Relaxed structures: CaPt2ZnSi

One point defect at a time was put into CaPt2ZnSi: Pt-on-Si antisite; Ca vacancy; Zn interstitial. The perfect cell has 30 atoms. Its lattice was held, and the atoms relaxed.

A neutral Pt-on-Si antisite in CaPt2ZnSi (P4/nmm), 30-atom cell, relaxed in r2SCAN:
{"group": "Cmm2", "cell": {"a": 5.841, "b": 17.523, "c": 10.454}, "sites": [["Ca", "2a", 0, 0, 0.261], ["Ca", "2b", 0, 0.5, 0.7493], ["Ca", "4e", 0, 0.1608, 0.7537], ["Ca", "4e", 0, 0.3321, 0.2471], ["Pt", "2a", 0, 0, 0.5979], ["Pt", "2a", 0, 0, 0.8362], ["Pt", "2b", 0, 0.5, 0.3526], ["Pt", "4c", 0.25, 0.25, 0.0021], ["Pt", "4e", 0, 0.1702, 0.3495], ["Pt", "4e", 0, 0.33, 0.6601], ["Pt", "8f", 0.2475, 0.4163, 0.0101], ["Si", "2b", 0, 0.5, 0.1311], ["Si", "4e", 0, 0.1663, 0.1276], ["Si", "4e", 0, 0.3344, 0.8818], ["Zn", "4c", 0.25, 0.25, 0.5052], ["Zn", "8f", 0.2322, 0.408, 0.4943]]}

A neutral Pt-on-Si antisite in CaPt2ZnSi (P4/nmm), 30-atom cell, relaxed in PBEsol:
{"group": "Cmm2", "cell": {"a": 5.768, "b": 17.304, "c": 10.526}, "sites": [["Ca", "2a", 0, 0, 0.2624], ["Ca", "2b", 0, 0.5, 0.7478], ["Ca", "4e", 0, 0.1609, 0.7534], ["Ca", "4e", 0, 0.3323, 0.2475], ["Pt", "2a", 0, 0, 0.5997], ["Pt", "2a", 0, 0, 0.835], ["Pt", "2b", 0, 0.5, 0.3526], ["Pt", "4c", 0.25, 0.25, 0.0029], ["Pt", "4e", 0, 0.1704, 0.3487], ["Pt", "4e", 0, 0.3294, 0.6607], ["Pt", "8f", 0.249, 0.417, 0.0092], ["Si", "2b", 0, 0.5, 0.1331], ["Si", "4e", 0, 0.1661, 0.1293], ["Si", "4e", 0, 0.3348, 0.8803], ["Zn", "4c", 0.25, 0.25, 0.5047], ["Zn", "8f", 0.2322, 0.4076, 0.4944]]}

A neutral Ca vacancy in CaPt2ZnSi (P4/nmm), 30-atom cell, relaxed in r2SCAN:
{"group": "Cmm2", "cell": {"a": 5.841, "b": 17.523, "c": 10.454}, "sites": [["Ca", "2b", 0, 0.5, 0.7479], ["Ca", "4e", 0, 0.1672, 0.7473], ["Ca", "4e", 0, 0.3334, 0.2535], ["Pt", "2a", 0, 0, 0.6547], ["Pt", "2b", 0, 0.5, 0.3509], ["Pt", "4c", 0.25, 0.25, 0.9991], ["Pt", "4e", 0, 0.168, 0.3492], ["Pt", "4e", 0, 0.3357, 0.6488], ["Pt", "8f", 0.2486, 0.4167, 0.0017], ["Si", "2a", 0, 0, 0.8782], ["Si", "2b", 0, 0.5, 0.1291], ["Si", "4e", 0, 0.1654, 0.1267], ["Si", "4e", 0, 0.3337, 0.8736], ["Zn", "4c", 0.25, 0.25, 0.5004], ["Zn", "8f", 0.2419, 0.0807, 0.4958]]}

A neutral Ca vacancy in CaPt2ZnSi (P4/nmm), 30-atom cell, relaxed in PBEsol:
{"group": "Cmm2", "cell": {"a": 5.768, "b": 17.304, "c": 10.526}, "sites": [["Ca", "2b", 0, 0.5, 0.7475], ["Ca", "4e", 0, 0.1671, 0.7468], ["Ca", "4e", 0, 0.3331, 0.254], ["Pt", "2a", 0, 0, 0.6544], ["Pt", "2b", 0, 0.5, 0.3503], ["Pt", "4c", 0.25, 0.25, 0], ["Pt", "4e", 0, 0.1677, 0.349], ["Pt", "4e", 0, 0.3355, 0.6493], ["Pt", "8f", 0.2486, 0.4167, 0.001], ["Si", "2a", 0, 0, 0.8756], ["Si", "2b", 0, 0.5, 0.1308], ["Si", "4e", 0, 0.1649, 0.1288], ["Si", "4e", 0, 0.3334, 0.8718], ["Zn", "4c", 0.25, 0.25, 0.5003], ["Zn", "8f", 0.2432, 0.0809, 0.4963]]}

A neutral Zn interstitial in CaPt2ZnSi (P4/nmm), 30-atom cell, relaxed in r2SCAN:
31
Lattice="4.1302 4.1302 0 -4.1302 8.2604 0 0 0 10.4541" pbc="T T T"
Pt 3.919 4.29 0.079
Pt -1.905 5.984 0.079
Pt -0.063 8.22 0.15
Pt -2.105 10.263 0.15
Si 0.099 10.424 1.21
Si -0.108 2.14 1.405
Si 0.075 6.087 1.405
Ca -2.054 8.271 2.564
Ca 2.122 4.098 2.698
Ca 2.033 8.317 2.698
Pt -0.005 10.321 3.524
Pt -0.029 2.253 3.701
Pt 0.188 6.166 3.701
Zn 0.048 0.243 5.094
Zn -1.822 6.243 5.094
Zn -0.163 8.174 5.252
Zn -2.151 10.163 5.252
Zn 0.05 4.184 5.413
Zn 2.119 6.246 5.413
Zn 0.145 10.471 6.021
Pt 2.271 3.982 6.785
Pt 1.917 8.466 6.785
Pt -2.253 8.072 6.997
Ca 0.029 2.069 7.87
Ca 0.004 6.224 7.87
Ca -0.14 10.185 8.53
Si -2.016 4.093 9.09
Si 2.028 4.179 9.09
Si -2.221 8.104 9.387
Pt 0.084 4.035 10.433
Pt 1.97 6.279 10.433

A neutral Zn interstitial in CaPt2ZnSi (P4/nmm), 30-atom cell, relaxed in PBEsol:
31
Lattice="4.0785 4.0785 0 -4.0785 8.157 0 0 0 10.5263" pbc="T T T"
Pt 3.911 4.21 0.091
Pt -1.908 5.951 0.091
Pt -0.051 8.117 0.144
Pt -2.08 10.146 0.144
Si 0.074 10.27 1.275
Si -0.106 2.111 1.426
Si 0.072 6.012 1.426
Ca -2.03 8.166 2.591
Ca 2.097 4.035 2.699
Ca 1.996 8.215 2.699
Pt -0.013 10.183 3.587
Pt -0.067 2.241 3.721
Pt 0.202 6.051 3.721
Zn 0.039 0.214 5.094
Zn -1.825 6.157 5.094
Zn -0.143 8.044 5.262
Zn -2.152 10.054 5.262
Zn 0.055 4.129 5.477
Zn 2.09 6.173 5.477
Zn 0.114 10.31 6.102
Pt 2.272 3.922 6.85
Pt 1.883 8.39 6.85
Pt -2.215 7.982 7.01
Ca 0.033 2.054 7.919
Ca 0.015 6.15 7.919
Ca -0.116 10.08 8.604
Si -1.995 4.059 9.153
Si 2.02 4.123 9.153
Si -2.164 8.032 9.389
Pt 0.074 3.997 10.503
Pt 1.958 6.192 10.503
